Relaxed point defects in FeCo (Fd-3m)

Each is one defect in a periodic cell, named by the atoms that it adds and removes. Nearby atoms may have rearranged, and its site needn't be the most stable one. Unless it was free, the lattice is the bulk crystal's, which may come from another functional.

Si in place of one Fe atom (Co32Fe31Si, net moment 145.4 μB), relaxed in r2SCAN:
64
Lattice="-5.663 -5.663 5.663 -5.663 5.663 5.663 -5.663 5.663 -5.663" pbc="T T T"
Co -6.367 4.957 -3.538
Co -7.785 3.539 -2.12
Fe -4.947 3.54 -2.12
Fe -7.785 6.377 -2.12
Fe -9.194 2.131 -0.711
Co -6.363 2.126 -0.707
Fe -3.531 2.126 -0.707
Co -9.198 4.961 -0.707
Fe -6.367 4.957 -0.711
Fe -9.198 7.793 -0.707
Si -10.614 0.71 0.709
Co -7.789 0.71 0.709
Fe -4.951 0.71 0.709
Co -2.114 0.71 0.709
Co -10.614 3.536 0.709
Fe -7.781 3.543 0.705
Co -4.951 3.542 0.709
Fe -10.614 6.373 0.709
Co -7.783 6.373 0.709
Co -10.614 9.21 0.709
Fe -9.194 -0.711 2.13
Co -6.363 -0.706 2.125
Fe -3.531 -0.706 2.125
Fe -12.035 2.13 2.13
Co -9.198 2.126 2.126
Fe -6.371 2.126 2.125
Co -3.54 2.126 2.125
Co -12.03 4.961 2.125
Fe -9.198 4.953 2.125
Co -6.367 4.957 2.121
Fe -12.03 7.793 2.125
Co -9.198 7.785 2.125
Co -7.785 -2.119 3.538
Fe -4.947 -2.12 3.539
Co -10.614 0.71 3.535
Fe -7.781 0.706 3.543
Co -4.951 0.71 3.541
Co -13.443 3.539 3.538
Fe -10.619 3.543 3.543
Co -7.78 3.544 3.543
Fe -4.956 3.54 3.539
Fe -13.444 6.377 3.539
Co -10.614 6.373 3.541
Fe -7.785 6.369 3.539
Co -6.367 -3.537 4.956
Co -9.198 -0.706 4.961
Fe -6.367 -0.71 4.956
Co -12.03 2.126 4.961
Fe -9.198 2.126 4.952
Co -6.367 2.122 4.956
Co -14.861 4.957 4.956
Fe -12.034 4.957 4.956
Co -9.203 4.957 4.956
Fe -6.372 4.953 4.952
Fe -7.785 -2.12 6.377
Fe -10.614 0.71 6.372
Co -7.783 0.71 6.372
Fe -13.444 3.54 6.377
Co -10.614 3.542 6.372
Fe -7.785 3.54 6.368
Fe -9.198 -0.706 7.792
Fe -12.03 2.126 7.792
Co -9.198 2.126 7.784
Co -10.614 0.71 9.21

Si in place of one Co atom (Co31Fe32Si, net moment 145.8 μB), relaxed in r2SCAN:
64
Lattice="-5.663 -5.663 5.663 -5.663 5.663 5.663 -5.663 5.663 -5.663" pbc="T T T"
Co -6.374 4.952 -3.543
Co -7.786 3.54 -2.128
Fe -4.953 3.544 -2.125
Fe -7.782 6.372 -2.125
Fe -9.202 2.124 -0.69
Co -6.368 2.127 -0.711
Fe -3.539 2.124 -0.708
Co -9.199 4.958 -0.711
Fe -6.372 4.954 -0.707
Fe -9.202 7.787 -0.708
Fe -10.638 0.688 0.688
Co -7.79 0.711 0.711
Fe -4.96 0.709 0.709
Co -2.128 0.707 0.707
Co -10.615 3.536 0.711
Co -4.951 3.54 0.707
Fe -7.767 3.559 0.688
Fe -10.616 6.366 0.709
Co -7.786 6.375 0.707
Co -10.619 9.198 0.707
Fe -9.202 -0.69 2.124
Co -6.368 -0.711 2.127
Fe -3.539 -0.708 2.124
Fe -12.016 2.124 2.124
Si -9.202 2.124 2.124
Fe -6.389 2.124 2.124
Co -3.539 2.124 2.124
Fe -9.202 4.937 2.124
Co -12.037 4.958 2.127
Co -6.368 4.958 2.12
Fe -12.034 7.787 2.124
Co -9.202 7.787 2.124
Co -7.786 -2.128 3.54
Fe -4.953 -2.125 3.544
Co -10.615 0.711 3.536
Co -4.951 0.707 3.54
Co -13.454 3.54 3.54
Co -7.79 3.536 3.536
Fe -4.96 3.538 3.538
Fe -13.451 6.372 3.544
Co -10.619 6.375 3.54
Fe -7.788 6.366 3.538
Fe -7.767 0.688 3.559
Fe -10.638 3.559 3.559
Fe -9.202 2.124 4.937
Co -6.374 -3.543 4.952
Co -9.199 -0.711 4.958
Fe -6.372 -0.707 4.954
Co -12.037 2.127 4.958
Co -6.368 2.12 4.958
Co -14.869 4.952 4.952
Fe -12.033 4.954 4.954
Co -9.206 4.958 4.958
Fe -6.37 4.956 4.956
Fe -7.782 -2.125 6.372
Fe -10.616 0.709 6.366
Co -7.786 0.707 6.375
Fe -13.451 3.544 6.372
Co -10.619 3.54 6.375
Fe -7.788 3.538 6.366
Fe -9.202 -0.708 7.787
Fe -12.034 2.124 7.787
Co -9.202 2.124 7.787
Co -10.619 0.707 9.198
